Relaxed structures from a DFT study of N on O's site in In2O3 (Ia-3)

They can include metastable forms and reference structures, such as a clean host or a free molecule. Learned potentials proposed many of the starting structures, and made any amorphous part.

A periodic cell (In64NO95, net moment 1 μB), relaxed in DD-r2SCAN (23.2% exact exchange):
160
Lattice="-10.079 0 10.079 -10.079 0 -10.079 0 -10.079 -10.079" pbc="T T T"
In -10.421 -10.077 -17.638
O -8.895 -8.975 -16.673
O -11.639 -8.887 -16.223
In -10.077 -7.561 -15.459
In -7.554 -9.737 -15.118
O -13.563 -8.889 -14.011
O -8.955 -8.52 -13.928
O -11.182 -6.602 -13.929
O -6.202 -8.993 -13.549
In -14.778 -10.077 -12.597
In -9.734 -10.077 -12.599
In -12.599 -7.56 -12.598
In -7.546 -7.562 -12.594
In -10.419 -5.043 -12.598
O -11.264 -8.971 -11.638
O -8.883 -6.148 -11.638
O -14.011 -8.521 -11.266
O -3.955 -8.55 -11.296
O -6.137 -6.593 -11.271
O -11.184 -3.484 -11.267
O -8.515 -8.892 -11.185
O -11.632 -6.229 -11.188
In -10.075 -7.558 -10.424
In -12.598 -9.734 -10.077
In -2.518 -9.741 -10.082
In -7.557 -5.379 -10.08
In -12.594 -4.7 -10.079
In -15.12 -7.559 -9.738
In -5.041 -7.564 -9.744
In -10.077 -2.519 -9.737
O -16.675 -8.889 -8.973
O -6.598 -8.893 -8.975
O -13.562 -6.229 -8.987
O -3.486 -6.235 -8.98
O -8.519 -3.849 -8.973
O -11.635 -1.188 -8.975
O -11.184 -8.519 -8.898
O -1.109 -8.521 -8.886
O -8.971 -6.596 -8.892
O -14.01 -3.484 -8.887
O -13.928 -8.971 -8.515
O -3.852 -8.973 -8.535
O -16.312 -6.143 -8.525
O -6.228 -6.147 -8.524
O -11.267 -3.93 -8.523
O -8.889 -1.104 -8.521
In -15.457 -10.075 -7.552
In -10.419 -10.073 -7.563
In -17.645 -7.56 -7.563
In -7.558 -7.558 -7.56
In -2.522 -7.56 -7.561
In -12.597 -7.549 -7.563
In -14.78 -5.031 -7.567
In -9.735 -5.036 -7.561
In -4.701 -5.042 -7.557
In -12.597 -2.514 -7.559
In -7.558 -2.517 -7.56
O -8.882 -8.973 -6.6
O -11.268 -6.134 -6.601
O -1.191 -6.146 -6.596
O -16.31 -3.934 -6.595
O -6.23 -3.933 -6.596
O -13.929 -1.096 -6.598
O -14.012 -6.563 -6.253
O -11.618 -8.878 -6.164
O -16.243 -8.513 -6.232
O -6.143 -8.522 -6.231
O -3.936 -6.599 -6.231
O -8.971 -3.478 -6.228
O -11.183 -1.552 -6.23
O -18.603 -6.228 -6.145
O -8.519 -6.227 -6.149
O -3.485 -3.852 -6.136
O -13.561 -3.831 -6.148
O -6.596 -1.187 -6.144
In -10.077 -7.552 -5.384
In -15.119 -2.516 -5.38
In -5.044 -2.519 -5.376
In -7.561 -9.738 -5.039
In -12.595 -5.358 -5.045
In -2.521 -5.386 -5.038
In -17.64 -4.7 -5.039
In -7.56 -4.698 -5.04
In -12.6 -0.338 -5.038
In -5.041 -7.561 -4.698
In -15.122 -7.527 -4.725
In -10.077 -2.513 -4.7
N -13.489 -8.802 -4.071
O -8.979 -8.524 -3.851
O -11.169 -6.573 -3.859
O -16.675 -6.234 -3.935
O -6.599 -6.23 -3.935
O -1.565 -3.856 -3.93
O -11.63 -3.832 -3.935
O -16.232 -3.478 -3.852
O -8.518 -1.188 -3.929
O -6.146 -3.482 -3.846
O -14.014 -1.555 -3.848
O -3.961 -1.534 -3.821
O -6.231 -8.974 -3.483
O -13.919 -6.075 -3.487
O -3.851 -6.148 -3.482
O -18.969 -3.937 -3.48
O -8.889 -3.935 -3.484
O -11.267 -1.097 -3.483
In -7.564 -7.561 -2.521
In -12.597 -7.545 -2.529
In -15.456 -5.024 -2.521
In -10.421 -5.036 -2.522
In -5.383 -5.046 -2.519
In -17.64 -2.517 -2.519
In -12.597 -2.514 -2.518
In -7.572 -2.531 -2.514
In -2.524 -2.524 -2.512
In -4.74 -0.041 -2.474
O -8.895 -6.146 -1.556
O -3.854 -3.939 -1.554
O -16.307 -1.104 -1.555
O -11.267 -8.977 -1.544
O -13.93 -3.917 -1.546
O -6.252 -1.129 -1.531
O -6.149 -6.602 -1.192
O -11.186 -3.487 -1.188
O -19.052 -1.557 -1.188
O -8.984 -1.559 -1.186
O -8.522 -8.891 -1.107
O -11.645 -6.234 -1.11
O -6.602 -3.86 -1.104
O -16.676 -3.847 -1.106
O -13.559 -1.183 -1.104
O -3.494 -1.204 -1.087
In -10.082 -7.563 -0.342
In -15.118 -2.514 -0.336
In -5.051 -2.54 -0.326
In -7.566 -5.387 0.001
In -12.605 -4.7 -0.003
In -17.638 -0.339 0
In -7.573 -0.346 0.014
In -10.085 -2.524 0.344
O -8.526 -3.852 1.108
O -11.638 -1.19 1.109
O -8.98 -6.599 1.19
O -14.018 -3.489 1.193
O -16.223 -1.553 1.192
O -6.15 -1.562 1.199
O -11.273 -3.939 1.556
O -8.895 -1.11 1.563
In -9.741 -5.041 2.521
In -12.602 -2.529 2.516
In -7.563 -2.523 2.527
In -5.382 0 2.519
O -13.934 -1.13 3.477
O -11.183 -1.561 3.849
O -8.978 -3.485 3.853
O -6.598 -1.189 3.936
In -12.586 -0.369 5.02
In -10.079 -2.527 5.387
O -8.524 -1.189 6.146
O -11.265 -1.132 6.604
In -9.744 -0.002 7.559

A periodic cell (In64NO95, charge -1), relaxed in DD-r2SCAN (23.2% exact exchange):
160
Lattice="-10.079 0 10.079 -10.079 0 -10.079 0 -10.079 -10.079" pbc="T T T"
O -8.897 -8.976 -16.678
O -11.639 -8.895 -16.225
In -10.081 -7.562 -15.46
In -7.559 -9.733 -15.117
O -13.57 -8.887 -14.029
O -8.962 -8.515 -13.943
O -11.182 -6.584 -13.946
O -6.228 -8.969 -13.56
In -14.769 -10.068 -12.59
In -9.735 -10.075 -12.609
In -4.704 -10.077 -12.597
In -12.597 -7.555 -12.607
In -7.563 -7.557 -12.594
In -10.42 -5.041 -12.596
O -11.27 -8.966 -11.743
O -8.898 -6.155 -11.624
O -14.021 -8.51 -11.28
O -3.936 -8.519 -11.261
O -6.141 -6.591 -11.268
O -11.186 -3.469 -11.27
O -8.507 -8.897 -11.201
O -11.648 -6.203 -11.215
In -10.096 -7.575 -10.387
In -12.562 -9.713 -10.066
In -2.523 -9.737 -10.078
In -7.555 -5.376 -10.076
In -12.603 -4.699 -10.085
In -15.122 -7.568 -9.732
In -5.042 -7.558 -9.733
In -10.081 -2.519 -9.737
O -16.712 -8.889 -8.973
O -6.597 -8.891 -8.971
O -13.593 -6.202 -8.986
O -3.478 -6.235 -8.974
O -8.517 -3.832 -8.977
O -11.64 -1.188 -8.975
N -11.195 -8.536 -8.906
O -1.108 -8.524 -8.89
O -8.926 -6.557 -8.879
O -14.013 -3.47 -8.89
O -13.996 -8.965 -8.514
O -3.85 -8.977 -8.519
O -16.322 -6.145 -8.515
O -6.213 -6.146 -8.517
O -11.267 -3.934 -8.526
O -8.895 -1.104 -8.521
In -15.468 -10.077 -7.556
In -10.429 -10.033 -7.604
In -17.647 -7.562 -7.561
In -12.553 -7.562 -7.602
In -7.562 -7.559 -7.554
In -2.521 -7.561 -7.558
In -14.776 -5.048 -7.561
In -9.731 -5.041 -7.559
In -4.693 -5.038 -7.559
In -12.6 -2.524 -7.561
In -7.558 -2.517 -7.56
In -10.425 -0.002 -7.56
O -8.868 -8.976 -6.575
O -1.189 -6.155 -6.599
O -11.253 -6.111 -6.569
O -16.307 -3.936 -6.596
O -6.225 -3.93 -6.594
O -13.927 -1.107 -6.596
O -16.237 -8.516 -6.222
O -6.132 -8.521 -6.23
O -13.994 -6.607 -6.241
O -3.931 -6.593 -6.229
O -8.968 -3.479 -6.229
O -11.185 -1.563 -6.235
O -11.634 -8.867 -6.068
O -18.602 -6.229 -6.145
O -8.512 -6.229 -6.13
O -13.565 -3.851 -6.145
O -3.477 -3.85 -6.146
O -6.599 -1.187 -6.144
In -10.08 -7.561 -5.374
In -15.116 -2.521 -5.38
In -5.035 -2.516 -5.381
In -7.558 -9.736 -5.038
In -12.594 -5.386 -5.044
In -2.514 -5.378 -5.042
In -17.639 -4.699 -5.038
In -7.556 -4.696 -5.037
In -12.6 -0.345 -5.037
In -15.111 -7.558 -4.708
In -5.039 -7.557 -4.699
In -10.082 -2.527 -4.701
O -13.575 -8.892 -3.918
O -16.674 -6.227 -3.933
O -6.594 -6.226 -3.928
O -11.641 -3.852 -3.933
O -1.555 -3.842 -3.938
O -8.52 -1.19 -3.938
O -8.971 -8.518 -3.837
O -11.183 -6.597 -3.833
O -16.224 -3.482 -3.85
O -6.145 -3.479 -3.849
O -14.014 -1.557 -3.846
O -3.932 -1.555 -3.848
O -6.23 -8.973 -3.48
O -13.93 -6.143 -3.485
O -3.852 -6.138 -3.489
O -18.968 -3.932 -3.48
O -8.889 -3.935 -3.482
O -11.263 -1.123 -3.497
In -9.738 -10.077 -2.522
In -12.601 -7.561 -2.521
In -7.559 -7.559 -2.516
In -15.457 -5.037 -2.519
In -10.424 -5.042 -2.52
In -5.38 -5.04 -2.516
In -17.637 -2.518 -2.518
In -12.592 -2.511 -2.511
In -7.563 -2.519 -2.517
In -2.519 -2.516 -2.522
O -11.272 -8.977 -1.556
O -8.892 -6.144 -1.555
O -13.927 -3.928 -1.557
O -3.856 -3.924 -1.561
O -16.306 -1.103 -1.557
O -6.231 -1.107 -1.555
O -6.15 -6.596 -1.185
O -11.181 -3.495 -1.192
O -19.052 -1.555 -1.189
O -8.978 -1.564 -1.192
O -8.528 -8.89 -1.106
O -11.642 -6.236 -1.102
O -6.599 -3.851 -1.105
O -16.67 -3.846 -1.105
O -13.553 -1.17 -1.104
O -3.485 -1.185 -1.106
In -10.083 -7.56 -0.343
In -15.107 -2.507 -0.339
In -5.042 -2.516 -0.34
In -7.56 -5.383 0.003
In -12.598 -4.701 0.003
In -17.643 -0.342 0
In -7.573 -0.34 0.005
In -10.083 -2.527 0.346
O -8.521 -3.856 1.109
O -11.658 -1.277 1.077
O -8.982 -6.6 1.188
O -14.019 -3.49 1.189
O -16.228 -1.558 1.188
O -6.144 -1.555 1.191
O -11.271 -3.971 1.561
O -8.883 -1.119 1.562
In -9.737 -5.047 2.52
In -12.59 -2.52 2.519
In -7.562 -2.519 2.522
In -5.382 -0.001 2.522
O -13.931 -1.11 3.489
O -11.173 -1.539 3.838
O -8.973 -3.487 3.854
O -6.592 -1.192 3.939
In -12.592 -0.333 5.037
In -10.081 -2.51 5.372
O -8.519 -1.19 6.147
O -11.266 -1.106 6.6

A periodic cell (In64NO95, charge +2, net moment 1 μB), relaxed in r2SCAN:
160
Lattice="-10.1569 0 10.1569 -10.1569 0 -10.1569 0 -10.1569 -10.1569" pbc="T T T"
O -8.95 -9.055 -16.809
O -11.725 -8.955 -16.349
In -10.159 -7.62 -15.585
In -7.609 -9.82 -15.25
O -13.67 -8.961 -14.12
O -9.046 -8.575 -14.017
O -11.267 -6.659 -14.017
O -6.263 -9.048 -13.684
In -12.746 -7.612 -12.719
In -7.566 -7.622 -12.722
In -10.515 -5.048 -12.713
O -11.391 -9.097 -11.641
O -8.927 -6.146 -11.626
O -14.14 -8.604 -11.368
O -3.974 -8.591 -11.358
O -6.171 -6.629 -11.369
O -11.283 -3.523 -11.353
O -8.569 -8.946 -11.305
O -11.741 -6.287 -11.305
In -10.161 -7.624 -10.785
In -12.802 -9.888 -10.205
In -2.542 -9.817 -10.153
In -7.507 -5.344 -10.212
In -12.714 -4.722 -10.165
In -15.227 -7.599 -9.819
In -5.095 -7.64 -9.819
In -10.17 -2.557 -9.814
O -13.661 -6.262 -9.051
O -16.75 -8.973 -9.039
O -6.686 -8.953 -9.031
O -3.576 -6.264 -9.038
O -8.639 -4.056 -9.01
O -14.125 -3.501 -8.961
O -11.722 -1.2 -9.04
O -1.128 -8.588 -8.945
O -9.689 -7.184 -8.658
O -13.924 -9.019 -8.601
O -3.9 -9.039 -8.593
N -10.725 -8.137 -8.633
O -16.426 -6.199 -8.591
O -6.407 -6.218 -8.597
O -11.376 -3.958 -8.583
O -8.958 -1.181 -8.583
In -15.555 -10.152 -7.623
In -17.766 -7.618 -7.618
In -2.554 -7.62 -7.616
In -12.693 -7.538 -7.582
In -14.9 -5.063 -7.62
In -4.751 -5.076 -7.621
In -7.606 -2.555 -7.614
In -12.711 -2.526 -7.616
In -10.498 -0.01 -7.616
In -7.579 -7.682 -7.531
In -9.899 -5.006 -7.505
O -1.21 -6.187 -6.652
O -6.282 -3.979 -6.661
O -16.438 -3.97 -6.648
O -14.032 -1.11 -6.646
O -8.911 -9.063 -6.547
O -11.371 -6.142 -6.541
O -16.335 -8.593 -6.288
O -6.151 -8.617 -6.258
O -14.132 -6.628 -6.276
O -3.981 -6.637 -6.285
O -8.598 -6.269 -6.266
O -9.028 -3.486 -6.255
O -11.27 -1.575 -6.269
O -11.706 -8.944 -6.227
O -18.749 -6.285 -6.19
O -13.67 -3.873 -6.189
O -3.514 -3.868 -6.205
O -6.633 -1.204 -6.204
In -10.155 -7.615 -5.369
In -15.235 -2.541 -5.427
In -5.073 -2.536 -5.426
In -2.544 -5.412 -5.093
In -17.779 -4.74 -5.085
In -7.615 -4.736 -5.075
In -12.693 -0.341 -5.084
In -7.59 -9.84 -5.026
In -12.719 -5.396 -5.032
In -15.221 -7.628 -4.745
In -5.081 -7.605 -4.731
In -10.158 -2.528 -4.718
O -13.645 -8.952 -3.969
O -16.797 -6.275 -3.966
O -6.671 -6.283 -3.974
O -1.575 -3.878 -3.972
O -8.577 -1.197 -3.968
O -11.716 -3.871 -3.949
O -16.356 -3.506 -3.889
O -6.192 -3.51 -3.892
O -14.115 -1.573 -3.889
O -3.958 -1.562 -3.894
O -9.043 -8.588 -3.841
O -11.268 -6.643 -3.839
O -6.277 -9.026 -3.498
O -14.035 -6.207 -3.506
O -3.892 -6.181 -3.523
O -19.111 -3.981 -3.495
O -8.958 -3.963 -3.506
O -11.359 -1.096 -3.495
In -15.552 -5.06 -2.578
In -12.696 -2.554 -2.552
In -17.775 -2.524 -2.555
In -14.915 -0.018 -2.574
In -9.796 -0.03 -2.556
In -12.69 -7.617 -2.518
In -7.625 -7.617 -2.515
In -10.493 -5.074 -2.512
In -5.434 -5.071 -2.543
In -7.607 -2.542 -2.542
In -2.548 -2.533 -2.547
In -4.723 -0.004 -2.546
O -11.357 -9.041 -1.551
O -14.032 -3.971 -1.573
O -3.882 -3.964 -1.579
O -16.44 -1.108 -1.573
O -6.276 -1.106 -1.574
O -8.959 -6.195 -1.55
O -6.186 -6.642 -1.203
O -11.275 -3.489 -1.184
O -19.197 -1.594 -1.183
O -9.034 -1.556 -1.195
O -8.588 -8.969 -1.084
O -11.731 -6.27 -1.083
O -6.65 -3.876 -1.116
O -16.777 -3.838 -1.144
O -13.693 -1.236 -1.146
O -3.506 -1.2 -1.119
In -15.233 -2.537 -0.35
In -10.159 -7.619 -0.323
In -5.078 -2.536 -0.35
In -7.618 -5.418 0.006
In -12.703 -4.728 0.01
In -17.77 -0.352 0.008
In -7.609 -0.354 0
In -10.148 -2.526 0.345
O -8.593 -3.883 1.118
O -11.69 -1.056 1.131
O -9.037 -6.651 1.212
O -14.118 -3.492 1.197
O -16.353 -1.586 1.196
O -6.189 -1.567 1.196
O -11.358 -3.911 1.575
O -8.936 -1.132 1.575
In -9.818 -5.074 2.541
In -7.607 -2.555 2.541
In -12.695 -2.514 2.54
In -5.415 -0.022 2.541
In -10.41 -0.026 2.606
O -14.025 -1.096 3.497
O -9.045 -3.51 3.888
O -11.265 -1.563 3.884
O -6.645 -1.208 3.97
In -12.686 -0.332 5.076
In -10.157 -2.542 5.427
O -8.598 -1.205 6.21
O -11.352 -1.116 6.649
In -9.822 -0.004 7.644

A periodic cell (In64NO95, net moment 1 μB), relaxed in r2SCAN:
160
Lattice="-10.1569 0 10.1569 -10.1569 0 -10.1569 0 -10.1569 -10.1569" pbc="T T T"
In -10.503 -10.155 -17.774
O -8.965 -9.042 -16.804
O -11.73 -8.957 -16.349
In -10.155 -7.619 -15.579
In -7.614 -9.813 -15.237
O -13.667 -8.959 -14.117
O -9.023 -8.584 -14.037
O -11.27 -6.655 -14.038
O -6.254 -9.061 -13.653
In -14.892 -10.155 -12.694
In -9.809 -10.155 -12.696
In -12.696 -7.619 -12.695
In -7.605 -7.62 -12.692
In -10.5 -5.082 -12.696
O -11.35 -9.04 -11.728
O -8.954 -6.197 -11.729
O -14.118 -8.585 -11.352
O -3.983 -8.612 -11.374
O -6.186 -6.645 -11.356
O -11.271 -3.511 -11.353
O -8.58 -8.962 -11.273
O -11.723 -6.276 -11.275
In -10.153 -7.617 -10.504
In -12.696 -9.809 -10.155
In -2.538 -9.815 -10.159
In -7.616 -5.421 -10.158
In -12.692 -4.735 -10.157
In -15.238 -7.617 -9.812
In -5.081 -7.621 -9.816
In -10.155 -2.538 -9.812
O -13.667 -6.275 -9.054
O -16.805 -8.959 -9.042
O -6.651 -8.962 -9.042
O -11.272 -8.584 -8.964
O -1.119 -8.585 -8.956
O -9.04 -6.647 -8.962
O -3.511 -6.281 -9.046
O -8.584 -3.88 -9.041
O -14.116 -3.508 -8.959
O -11.726 -1.196 -9.042
O -14.037 -9.038 -8.58
O -3.884 -9.041 -8.597
O -16.437 -6.192 -8.59
O -6.276 -6.197 -8.589
O -11.353 -3.958 -8.587
O -8.96 -1.114 -8.586
In -15.578 -10.153 -7.611
In -10.501 -10.152 -7.621
In -17.78 -7.618 -7.622
In -12.696 -7.606 -7.621
In -7.618 -7.617 -7.619
In -2.541 -7.619 -7.619
In -14.894 -5.069 -7.626
In -9.81 -5.074 -7.62
In -4.736 -5.081 -7.616
In -12.695 -2.533 -7.618
In -7.617 -2.537 -7.619
O -8.957 -9.041 -6.651
O -11.353 -6.183 -6.653
O -1.199 -6.195 -6.648
O -16.435 -3.962 -6.647
O -6.277 -3.963 -6.649
O -14.038 -1.106 -6.649
O -16.37 -8.578 -6.279
O -6.194 -8.586 -6.277
O -3.965 -6.652 -6.277
O -14.119 -6.615 -6.3
O -9.04 -3.504 -6.275
O -11.272 -1.565 -6.276
O -11.716 -8.945 -6.206
O -18.745 -6.275 -6.195
O -8.584 -6.273 -6.198
O -13.665 -3.862 -6.198
O -3.51 -3.885 -6.187
O -6.648 -1.195 -6.193
In -10.155 -7.61 -5.425
In -15.236 -2.535 -5.422
In -5.084 -2.541 -5.421
In -7.62 -9.812 -5.078
In -12.693 -5.401 -5.084
In -2.54 -5.429 -5.077
In -17.775 -4.736 -5.078
In -7.619 -4.734 -5.079
In -12.697 -0.342 -5.077
In -15.235 -7.59 -4.759
In -5.08 -7.62 -4.733
In -10.155 -2.533 -4.735
N -13.609 -8.887 -4.083
O -16.803 -6.282 -3.965
O -6.652 -6.277 -3.964
O -11.722 -3.864 -3.964
O -1.576 -3.888 -3.96
O -8.583 -1.196 -3.959
O -9.046 -8.588 -3.882
O -11.259 -6.626 -3.89
O -16.358 -3.505 -3.884
O -6.196 -3.509 -3.879
O -14.121 -1.568 -3.88
O -3.989 -1.559 -3.855
O -6.278 -9.041 -3.509
O -3.882 -6.197 -3.508
O -14.027 -6.127 -3.514
O -19.117 -3.967 -3.507
O -8.959 -3.963 -3.509
O -11.352 -1.107 -3.508
In -12.696 -7.608 -2.551
In -7.623 -7.619 -2.54
In -15.576 -5.065 -2.541
In -10.503 -5.075 -2.541
In -5.425 -5.084 -2.539
In -17.776 -2.537 -2.539
In -12.694 -2.534 -2.537
In -7.627 -2.548 -2.535
In -2.541 -2.545 -2.532
In -4.765 -0.035 -2.503
O -11.352 -9.045 -1.558
O -8.965 -6.195 -1.569
O -3.885 -3.968 -1.568
O -14.039 -3.946 -1.561
O -16.432 -1.115 -1.569
O -6.292 -1.135 -1.55
O -6.198 -6.653 -1.199
O -11.273 -3.512 -1.196
O -19.197 -1.571 -1.196
O -9.048 -1.572 -1.194
O -8.586 -8.961 -1.117
O -11.737 -6.281 -1.122
O -16.806 -3.879 -1.117
O -6.653 -3.889 -1.115
O -13.663 -1.191 -1.113
O -3.515 -1.21 -1.101
In -10.161 -7.621 -0.346
In -5.087 -2.556 -0.333
In -15.235 -2.534 -0.34
In -7.624 -5.428 0
In -12.702 -4.737 -0.004
In -17.774 -0.343 0
In -7.628 -0.349 0.011
In -10.162 -2.543 0.347
O -8.59 -3.883 1.118
O -11.729 -1.197 1.119
O -9.047 -6.651 1.197
O -14.124 -3.515 1.2
O -16.35 -1.567 1.2
O -6.199 -1.575 1.204
O -11.359 -3.967 1.569
O -8.965 -1.119 1.575
In -9.815 -5.08 2.54
In -12.699 -2.547 2.536
In -7.622 -2.541 2.545
In -5.425 0.001 2.539
O -14.044 -1.14 3.502
O -9.046 -3.509 3.884
O -11.273 -1.572 3.881
O -6.65 -1.196 3.964
In -12.688 -0.37 5.063
In -10.157 -2.546 5.429
O -8.588 -1.197 6.195
O -11.35 -1.142 6.656
In -9.819 -0.003 7.618

A periodic cell (In64NO95, charge -1), relaxed in r2SCAN:
160
Lattice="-10.1569 0 10.1569 -10.1569 0 -10.1569 0 -10.1569 -10.1569" pbc="T T T"
O -8.967 -9.044 -16.808
O -11.73 -8.966 -16.352
In -10.159 -7.62 -15.581
In -7.617 -9.807 -15.234
O -13.673 -8.958 -14.136
O -9.029 -8.58 -14.052
O -11.27 -6.636 -14.054
O -6.275 -9.037 -13.664
In -9.81 -10.152 -12.707
In -4.739 -10.155 -12.694
In -14.883 -10.146 -12.688
In -12.695 -7.614 -12.705
In -7.621 -7.615 -12.691
In -10.501 -5.08 -12.693
O -11.355 -9.034 -11.832
O -8.969 -6.204 -11.715
O -14.128 -8.575 -11.366
O -6.19 -6.643 -11.354
O -11.275 -3.495 -11.356
O -8.573 -8.967 -11.288
O -3.965 -8.584 -11.348
O -11.74 -6.251 -11.303
In -10.174 -7.633 -10.469
In -2.543 -9.811 -10.156
In -7.614 -5.418 -10.154
In -12.7 -4.735 -10.163
In -12.66 -9.789 -10.145
In -15.239 -7.627 -9.807
In -5.081 -7.617 -9.808
In -10.159 -2.538 -9.812
O -13.697 -6.25 -9.054
O -16.842 -8.959 -9.041
O -6.649 -8.96 -9.039
N -11.283 -8.6 -8.976
O -1.118 -8.589 -8.96
O -3.503 -6.282 -9.042
O -8.582 -3.863 -9.044
O -14.12 -3.496 -8.96
O -11.731 -1.196 -9.042
O -8.995 -6.61 -8.949
O -14.103 -9.034 -8.579
O -3.881 -9.045 -8.583
O -16.447 -6.195 -8.58
O -6.26 -6.195 -8.581
O -11.353 -3.963 -8.591
O -8.965 -1.114 -8.585
In -10.511 -10.111 -7.663
In -12.65 -7.619 -7.661
In -15.588 -10.154 -7.615
In -17.783 -7.62 -7.619
In -7.62 -7.617 -7.612
In -2.54 -7.62 -7.617
In -14.889 -5.087 -7.62
In -9.805 -5.079 -7.617
In -4.729 -5.077 -7.618
In -12.697 -2.544 -7.619
In -7.617 -2.536 -7.618
In -10.506 -0.002 -7.618
O -1.196 -6.204 -6.651
O -8.939 -9.044 -6.628
O -11.339 -6.161 -6.622
O -16.432 -3.965 -6.649
O -6.271 -3.959 -6.646
O -14.037 -1.117 -6.649
O -16.364 -8.58 -6.269
O -6.182 -8.586 -6.277
O -14.1 -6.66 -6.289
O -3.959 -6.646 -6.276
O -9.035 -3.505 -6.275
O -11.273 -1.576 -6.281
O -18.744 -6.276 -6.194
O -8.577 -6.276 -6.178
O -13.669 -3.882 -6.194
O -3.503 -3.881 -6.195
O -6.651 -1.194 -6.194
O -11.725 -8.937 -6.12
In -10.158 -7.619 -5.417
In -15.233 -2.541 -5.422
In -5.073 -2.535 -5.423
In -7.617 -9.81 -5.077
In -12.691 -5.428 -5.084
In -2.534 -5.42 -5.081
In -17.775 -4.734 -5.077
In -7.614 -4.732 -5.076
In -12.698 -0.348 -5.076
In -15.228 -7.616 -4.743
In -5.078 -7.616 -4.734
In -10.16 -2.546 -4.736
O -16.804 -6.273 -3.962
O -6.646 -6.273 -3.957
O -11.732 -3.883 -3.962
O -1.568 -3.874 -3.967
O -8.585 -1.197 -3.966
O -13.678 -8.962 -3.947
O -9.039 -8.583 -3.868
O -11.271 -6.649 -3.865
O -16.351 -3.507 -3.881
O -6.194 -3.504 -3.88
O -14.121 -1.57 -3.877
O -3.961 -1.568 -3.88
O -6.277 -9.04 -3.506
O -14.04 -6.191 -3.511
O -3.883 -6.187 -3.515
O -19.117 -3.961 -3.505
O -8.96 -3.964 -3.508
O -11.349 -1.132 -3.522
In -9.813 -10.155 -2.541
In -12.699 -7.619 -2.541
In -7.617 -7.618 -2.536
In -15.578 -5.076 -2.538
In -10.505 -5.081 -2.54
In -5.423 -5.079 -2.536
In -17.773 -2.538 -2.537
In -12.69 -2.531 -2.531
In -7.622 -2.538 -2.537
In -2.538 -2.535 -2.541
O -11.358 -9.045 -1.569
O -8.962 -6.193 -1.568
O -14.036 -3.956 -1.57
O -3.887 -3.952 -1.575
O -16.431 -1.113 -1.57
O -6.278 -1.117 -1.568
O -6.199 -6.648 -1.193
O -11.27 -3.52 -1.2
O -19.198 -1.569 -1.197
O -9.047 -1.577 -1.2
O -8.593 -8.96 -1.116
O -11.733 -6.282 -1.112
O -16.801 -3.877 -1.115
O -6.651 -3.882 -1.115
O -13.657 -1.178 -1.114
O -3.51 -1.193 -1.116
In -10.161 -7.618 -0.346
In -15.224 -2.527 -0.342
In -5.081 -2.535 -0.344
In -7.619 -5.426 0.003
In -12.695 -4.736 0.003
In -17.779 -0.346 0
In -7.632 -0.344 0.005
In -10.161 -2.547 0.35
O -8.585 -3.887 1.119
O -11.748 -1.283 1.089
O -9.05 -6.653 1.196
O -14.125 -3.516 1.197
O -16.355 -1.571 1.196
O -6.194 -1.568 1.198
O -11.356 -4 1.574
O -8.953 -1.129 1.576
In -9.811 -5.086 2.54
In -12.686 -2.54 2.539
In -7.62 -2.538 2.541
In -5.425 -0.001 2.541
O -14.039 -1.12 3.514
O -9.04 -3.513 3.885
O -11.261 -1.553 3.87
O -6.645 -1.2 3.967
In -12.689 -0.336 5.076
In -10.159 -2.53 5.414
O -8.584 -1.198 6.196
O -11.352 -1.116 6.652
